Relaxed surfaces of Te9NiMg7Ca2 (R3m)

Miller indices refer to the conventional cell with roughly a = 4.2 Å, c = 94.0 Å. A slab's termination, or an adsorbate's site, needn't be the most stable one. Unless it was free, the lattice is the bulk crystal's, which may come from another functional.

A (11-20) slab (8 Ca, 28 Mg, 4 Ni and 36 Te atoms), relaxed in r2SCAN+rVV10 with the first 38 atoms held:
76
Lattice="7.3714 0 0 2.4571 31.5647 0 0 0 21.4038" pbc="T T F"
Te 3.686 0.049 9.638
Ni 6.143 0.87 9.638
Mg 1.229 1.822 9.638
Te 6.143 3.51 9.638
Mg 1.229 5.175 9.638
Te 3.686 6.874 9.638
Mg 1.229 8.569 9.638
Te 6.143 10.241 9.638
Ca 1.229 12.2 9.638
Te 3.686 14.166 9.638
Mg 8.6 15.831 9.638
Te 6.143 17.508 9.638
Ca 8.6 19.464 9.638
Te 3.686 21.432 9.638
Mg 8.6 23.095 9.638
Te 6.143 24.799 9.638
Mg 8.6 26.486 9.638
Te 3.686 28.194 9.638
Mg 8.6 29.836 9.638
Te 7.371 0.049 11.766
Ni 2.457 0.87 11.766
Mg 4.914 1.822 11.766
Te 2.457 3.51 11.766
Mg 4.914 5.175 11.766
Te 7.371 6.874 11.766
Mg 4.914 8.569 11.766
Te 2.457 10.241 11.766
Ca 4.914 12.2 11.766
Te 7.371 14.166 11.766
Mg 4.914 15.831 11.766
Te 2.457 17.508 11.766
Ca 4.914 19.464 11.766
Te 7.371 21.432 11.766
Mg 4.914 23.095 11.766
Te 2.457 24.799 11.766
Mg 4.914 26.486 11.766
Te 7.371 28.194 11.766
Mg 4.914 29.836 11.766
Te 2.637 3.442 7.175
Te 7.087 6.845 7.301
Te 2.738 24.81 7.295
Te 7.19 28.129 7.341
Te 7.366 0.116 7.435
Te 2.586 10.173 7.419
Te 7.199 14.188 7.406
Te 2.63 17.477 7.404
Te 7.243 21.493 7.42
Mg 4.898 1.698 7.559
Ca 4.894 12.189 7.623
Ca 4.929 19.484 7.624
Ni 2.409 0.935 7.701
Mg 5.021 29.9 7.748
Mg 4.891 5.129 7.76
Mg 4.903 8.553 7.809
Mg 4.916 15.837 7.827
Mg 4.93 23.116 7.812
Mg 4.924 26.502 7.794
Mg 1.205 5.129 13.643
Mg 1.217 8.553 13.595
Mg 8.602 15.837 13.577
Mg 8.615 23.116 13.592
Mg 8.61 26.502 13.61
Ni 6.094 0.935 13.702
Mg 8.707 29.9 13.656
Mg 1.212 1.698 13.845
Ca 1.209 12.189 13.781
Ca 8.615 19.484 13.78
Te 3.68 0.116 13.969
Te 6.271 10.173 13.984
Te 3.513 14.188 13.998
Te 6.315 17.477 14
Te 3.557 21.493 13.984
Te 3.402 6.845 14.103
Te 6.423 24.81 14.109
Te 3.504 28.129 14.062
Te 6.322 3.442 14.229

A (11-20) slab (8 Ca, 28 Mg, 4 Ni and 36 Te atoms), relaxed in r2SCAN+rVV10 with the first 38 atoms held:
76
Lattice="7.3714 0 0 2.4571 31.5647 0 0 0 21.4038" pbc="T T F"
Te 2.637 3.442 5.925
Te 2.738 24.81 6.045
Te 7.087 6.845 6.051
Te 7.19 28.129 6.091
Te 7.366 0.116 6.185
Te 2.586 10.173 6.169
Te 7.199 14.188 6.156
Te 2.63 17.477 6.154
Te 7.243 21.493 6.17
Mg 4.898 1.698 6.309
Ca 4.894 12.189 6.373
Ca 4.929 19.484 6.374
Ni 2.409 0.935 6.451
Mg 4.891 5.129 6.51
Mg 4.924 26.502 6.544
Mg 5.021 29.9 6.498
Mg 4.903 8.553 6.559
Mg 4.916 15.837 6.577
Mg 4.93 23.116 6.562
Te 3.686 0.049 8.388
Ni 6.143 0.87 8.388
Mg 1.229 1.822 8.388
Te 6.143 3.51 8.388
Mg 1.229 5.175 8.388
Te 3.686 6.874 8.388
Mg 1.229 8.569 8.388
Te 6.143 10.241 8.388
Ca 1.229 12.2 8.388
Te 3.686 14.166 8.388
Mg 8.6 15.831 8.388
Te 6.143 17.508 8.388
Ca 8.6 19.464 8.388
Te 3.686 21.432 8.388
Mg 8.6 23.095 8.388
Te 6.143 24.799 8.388
Mg 8.6 26.486 8.388
Te 3.686 28.194 8.388
Mg 8.6 29.836 8.388
Te 7.169 6.828 10.403
Te 2.622 24.821 10.353
Te 0.034 0.074 10.469
Ni 2.473 0.827 10.463
Mg 4.91 1.861 10.458
Te 2.511 3.462 10.46
Te 2.499 10.283 10.523
Te 7.261 14.097 10.513
Te 2.567 17.57 10.513
Te 7.326 21.373 10.518
Te 7.245 28.316 10.476
Ca 4.883 12.191 10.738
Ca 4.939 19.481 10.739
Mg 4.796 5.179 10.825
Mg 4.818 8.558 10.82
Mg 5.014 23.114 10.76
Mg 4.998 26.489 10.756
Mg 4.916 15.837 10.854
Mg 4.751 29.814 10.857
Mg 8.623 26.527 12.121
Mg 1.126 5.126 12.226
Mg 1.116 8.517 12.187
Mg 8.599 15.835 12.215
Mg 8.688 23.158 12.171
Ni 6.11 0.963 12.395
Mg 8.655 29.943 12.367
Mg 1.22 1.726 12.538
Ca 1.177 12.179 12.559
Ca 8.654 19.494 12.558
Te 3.688 0.177 12.735
Te 3.552 21.55 12.834
Te 6.474 24.827 12.829
Te 3.308 6.844 12.871
Te 6.266 10.143 12.858
Te 3.457 14.199 12.867
Te 6.372 17.472 12.869
Te 3.443 28.123 12.889
Te 6.298 3.461 12.959

A (11-20) slab with H added as an adsorbate (8 Ca, 1 H, 28 Mg, 4 Ni and 36 Te atoms, net moment 1 μB), relaxed in r2SCAN+rVV10 with the first 38 atoms held:
77
Lattice="7.3714 0 0 2.4571 31.5647 0 0 0 21.4038" pbc="T T F"
Te 2.637 3.442 5.925
Te 2.738 24.81 6.045
Te 7.087 6.845 6.051
Te 7.19 28.129 6.091
Te 7.366 0.116 6.185
Te 2.586 10.173 6.169
Te 7.199 14.188 6.156
Te 2.63 17.477 6.154
Te 7.243 21.493 6.17
Mg 4.898 1.698 6.309
Ca 4.894 12.189 6.373
Ca 4.929 19.484 6.374
Ni 2.409 0.935 6.451
Mg 4.891 5.129 6.51
Mg 4.924 26.502 6.544
Mg 5.021 29.9 6.498
Mg 4.903 8.553 6.559
Mg 4.916 15.837 6.577
Mg 4.93 23.116 6.562
Te 3.686 0.049 8.388
Ni 6.143 0.87 8.388
Mg 1.229 1.822 8.388
Te 6.143 3.51 8.388
Mg 1.229 5.175 8.388
Te 3.686 6.874 8.388
Mg 1.229 8.569 8.388
Te 6.143 10.241 8.388
Ca 1.229 12.2 8.388
Te 3.686 14.166 8.388
Mg 8.6 15.831 8.388
Te 6.143 17.508 8.388
Ca 8.6 19.464 8.388
Te 3.686 21.432 8.388
Mg 8.6 23.095 8.388
Te 6.143 24.799 8.388
Mg 8.6 26.486 8.388
Te 3.686 28.194 8.388
Mg 8.6 29.836 8.388
Te 2.646 24.813 10.342
Te 0.018 0.075 10.416
Te 7.174 6.834 10.388
Ni 2.457 0.797 10.486
Te 2.523 3.425 10.463
Te 2.501 10.281 10.523
Te 7.261 14.095 10.513
Te 2.567 17.567 10.513
Te 7.329 21.369 10.518
Te 7.317 28.339 10.518
Mg 4.959 1.829 10.56
Ca 4.887 12.184 10.735
Ca 4.942 19.474 10.736
Mg 5.081 26.466 10.739
Mg 4.804 5.153 10.788
Mg 4.811 8.544 10.831
Mg 5.017 23.102 10.778
Mg 4.781 29.777 10.786
Mg 4.913 15.83 10.859
Mg 8.675 26.517 12.122
Mg 1.148 5.111 12.178
Mg 1.119 8.509 12.184
Mg 8.6 15.831 12.214
Mg 8.712 23.151 12.159
Mg 8.883 29.961 12.494
Ca 1.176 12.173 12.556
Ca 8.655 19.489 12.558
Te 3.717 0.108 12.691
Ni 6.195 0.885 12.669
Mg 1.231 1.562 12.658
Te 3.562 21.537 12.841
Te 6.513 24.82 12.832
Te 6.286 3.492 12.858
Te 3.309 6.833 12.86
Te 6.268 10.134 12.859
Te 3.456 14.194 12.869
Te 6.373 17.468 12.87
Te 3.557 28.06 12.87
H 7.271 0.124 13.519

A (11-20) slab with H added as an adsorbate (8 Ca, 1 H, 28 Mg, 4 Ni and 36 Te atoms), relaxed in r2SCAN+rVV10 with the first 38 atoms held:
77
Lattice="7.3714 0 0 2.4571 31.5647 0 0 0 21.4038" pbc="T T F"
Te 2.637 3.442 5.925
Te 2.738 24.81 6.045
Te 7.087 6.845 6.051
Te 7.19 28.129 6.091
Te 7.366 0.116 6.185
Te 2.586 10.173 6.169
Te 7.199 14.188 6.156
Te 2.63 17.477 6.154
Te 7.243 21.493 6.17
Mg 4.898 1.698 6.309
Ca 4.894 12.189 6.373
Ca 4.929 19.484 6.374
Ni 2.409 0.935 6.451
Mg 4.891 5.129 6.51
Mg 4.924 26.502 6.544
Mg 5.021 29.9 6.498
Mg 4.903 8.553 6.559
Mg 4.916 15.837 6.577
Mg 4.93 23.116 6.562
Te 3.686 0.049 8.388
Ni 6.143 0.87 8.388
Mg 1.229 1.822 8.388
Te 6.143 3.51 8.388
Mg 1.229 5.175 8.388
Te 3.686 6.874 8.388
Mg 1.229 8.569 8.388
Te 6.143 10.241 8.388
Ca 1.229 12.2 8.388
Te 3.686 14.166 8.388
Mg 8.6 15.831 8.388
Te 6.143 17.508 8.388
Ca 8.6 19.464 8.388
Te 3.686 21.432 8.388
Mg 8.6 23.095 8.388
Te 6.143 24.799 8.388
Mg 8.6 26.486 8.388
Te 3.686 28.194 8.388
Mg 8.6 29.836 8.388
Te 2.63 24.824 10.349
Te 2.457 3.474 10.357
Te 7.253 28.293 10.442
Te 0.05 0.112 10.482
Ni 2.49 0.844 10.488
Mg 4.905 2.001 10.491
Te 7.22 6.731 10.469
Te 2.524 10.268 10.506
Te 7.266 14.098 10.513
Te 2.567 17.573 10.514
Te 7.329 21.376 10.518
Ca 4.894 12.177 10.737
Ca 4.951 19.462 10.735
Mg 4.994 23.082 10.749
Mg 4.915 8.549 10.82
Mg 4.91 15.818 10.85
Mg 5.025 26.449 10.775
Mg 4.735 29.779 10.847
Mg 4.716 5.253 10.888
Mg 8.617 26.515 12.115
Mg 1.134 8.477 12.166
Mg 1.233 15.827 12.214
Mg 8.704 23.15 12.167
Mg 8.652 29.928 12.328
Ni 6.128 0.978 12.368
Ca 1.209 12.157 12.54
Mg 1.338 4.87 12.587
Ca 8.652 19.484 12.56
Te 3.718 0.098 12.652
Mg 1.317 1.95 12.702
Te 6.083 3.479 12.78
Te 6.298 10.15 12.849
Te 3.558 21.54 12.835
Te 6.482 24.816 12.832
Te 3.358 6.903 12.89
Te 3.466 14.205 12.869
Te 6.374 17.469 12.866
Te 3.434 28.118 12.885
H 1.919 3.421 13.633

A (11-20) slab (8 Ca, 28 Mg, 4 Ni and 36 Te atoms), relaxed in HSE06+D4 with the first 38 atoms held:
76
Lattice="7.3714 0 0 2.4571 31.5647 0 0 0 21.4038" pbc="T T F"
Te 2.637 3.442 5.925
Te 2.738 24.81 6.045
Te 7.087 6.845 6.051
Te 7.19 28.129 6.091
Te 7.366 0.116 6.185
Te 2.586 10.173 6.169
Te 7.199 14.188 6.156
Te 2.63 17.477 6.154
Te 7.243 21.493 6.17
Mg 4.898 1.698 6.309
Ca 4.894 12.189 6.373
Ca 4.929 19.484 6.374
Ni 2.409 0.935 6.451
Mg 4.891 5.129 6.51
Mg 4.924 26.502 6.544
Mg 5.021 29.9 6.498
Mg 4.903 8.553 6.559
Mg 4.916 15.837 6.577
Mg 4.93 23.116 6.562
Te 3.686 0.049 8.388
Ni 6.143 0.87 8.388
Mg 1.229 1.822 8.388
Te 6.143 3.51 8.388
Mg 1.229 5.175 8.388
Te 3.686 6.874 8.388
Mg 1.229 8.569 8.388
Te 6.143 10.241 8.388
Ca 1.229 12.2 8.388
Te 3.686 14.166 8.388
Mg 8.6 15.831 8.388
Te 6.143 17.508 8.388
Ca 8.6 19.464 8.388
Te 3.686 21.432 8.388
Mg 8.6 23.095 8.388
Te 6.143 24.799 8.388
Mg 8.6 26.486 8.388
Te 3.686 28.194 8.388
Mg 8.6 29.836 8.388
Te 7.182 6.837 10.341
Te 2.612 24.818 10.299
Te 0.042 0.062 10.442
Ni 2.474 0.836 10.435
Mg 4.907 1.85 10.438
Te 2.526 3.469 10.401
Te 7.23 28.318 10.413
Te 2.514 10.283 10.479
Te 7.257 14.102 10.468
Te 2.572 17.566 10.469
Te 7.312 21.375 10.475
Mg 4.823 5.165 10.706
Mg 4.826 8.555 10.733
Ca 4.89 12.19 10.7
Ca 4.934 19.482 10.702
Mg 5.006 23.114 10.682
Mg 4.978 26.496 10.671
Mg 4.915 15.836 10.768
Mg 4.75 29.825 10.79
Mg 8.605 26.525 12.042
Mg 1.14 5.132 12.138
Mg 1.139 8.511 12.118
Mg 8.668 23.166 12.104
Mg 8.599 15.835 12.151
Mg 8.626 29.931 12.274
Ni 6.108 0.953 12.353
Mg 1.219 1.755 12.449
Ca 1.182 12.178 12.497
Ca 8.65 19.494 12.496
Te 3.677 0.16 12.681
Te 6.455 24.835 12.728
Te 3.328 6.834 12.76
Te 6.284 10.123 12.772
Te 3.454 14.21 12.788
Te 6.375 17.461 12.789
Te 3.535 21.569 12.751
Te 3.419 28.121 12.786
Te 6.315 3.477 12.853

A (11-20) slab with H added as an adsorbate (8 Ca, 1 H, 28 Mg, 4 Ni and 36 Te atoms, net moment 1 μB), relaxed in HSE06+D4 with the first 38 atoms held:
77
Lattice="7.3714 0 0 2.4571 31.5647 0 0 0 21.4038" pbc="T T F"
Te 2.637 3.442 5.925
Te 2.738 24.81 6.045
Te 7.087 6.845 6.051
Te 7.19 28.129 6.091
Te 7.366 0.116 6.185
Te 2.586 10.173 6.169
Te 7.199 14.188 6.156
Te 2.63 17.477 6.154
Te 7.243 21.493 6.17
Mg 4.898 1.698 6.309
Ca 4.894 12.189 6.373
Ca 4.929 19.484 6.374
Ni 2.409 0.935 6.451
Mg 4.891 5.129 6.51
Mg 4.924 26.502 6.544
Mg 5.021 29.9 6.498
Mg 4.903 8.553 6.559
Mg 4.916 15.837 6.577
Mg 4.93 23.116 6.562
Te 3.686 0.049 8.388
Ni 6.143 0.87 8.388
Mg 1.229 1.822 8.388
Te 6.143 3.51 8.388
Mg 1.229 5.175 8.388
Te 3.686 6.874 8.388
Mg 1.229 8.569 8.388
Te 6.143 10.241 8.388
Ca 1.229 12.2 8.388
Te 3.686 14.166 8.388
Mg 8.6 15.831 8.388
Te 6.143 17.508 8.388
Ca 8.6 19.464 8.388
Te 3.686 21.432 8.388
Mg 8.6 23.095 8.388
Te 6.143 24.799 8.388
Mg 8.6 26.486 8.388
Te 3.686 28.194 8.388
Mg 8.6 29.836 8.388
Te 7.188 6.833 10.338
Te 2.645 24.813 10.286
Te 0.02 0.067 10.401
Te 2.535 3.425 10.422
Ni 2.465 0.808 10.478
Mg 4.957 1.818 10.507
Te 2.516 10.279 10.479
Te 7.257 14.102 10.469
Te 2.574 17.563 10.469
Te 7.318 21.373 10.475
Te 7.326 28.353 10.483
Mg 4.813 5.146 10.666
Mg 4.829 8.548 10.736
Ca 4.891 12.186 10.693
Ca 4.94 19.476 10.693
Mg 5.013 23.104 10.701
Mg 5.086 26.476 10.66
Mg 4.788 29.784 10.688
Mg 4.915 15.832 10.777
Mg 1.182 5.122 12.103
Mg 1.14 8.504 12.118
Mg 8.704 23.158 12.09
Mg 8.681 26.513 12.053
Mg 8.602 15.832 12.154
Mg 8.926 29.938 12.424
Ca 1.182 12.174 12.493
Ca 8.655 19.491 12.496
Mg 1.236 1.561 12.595
Te 3.694 0.069 12.655
Ni 6.178 0.882 12.718
Te 6.51 24.828 12.733
Te 6.313 3.519 12.767
Te 3.34 6.832 12.752
Te 6.286 10.119 12.769
Te 3.455 14.205 12.787
Te 6.378 17.461 12.787
Te 3.553 21.555 12.756
Te 3.578 28.046 12.771
H 7.32 0.099 13.515
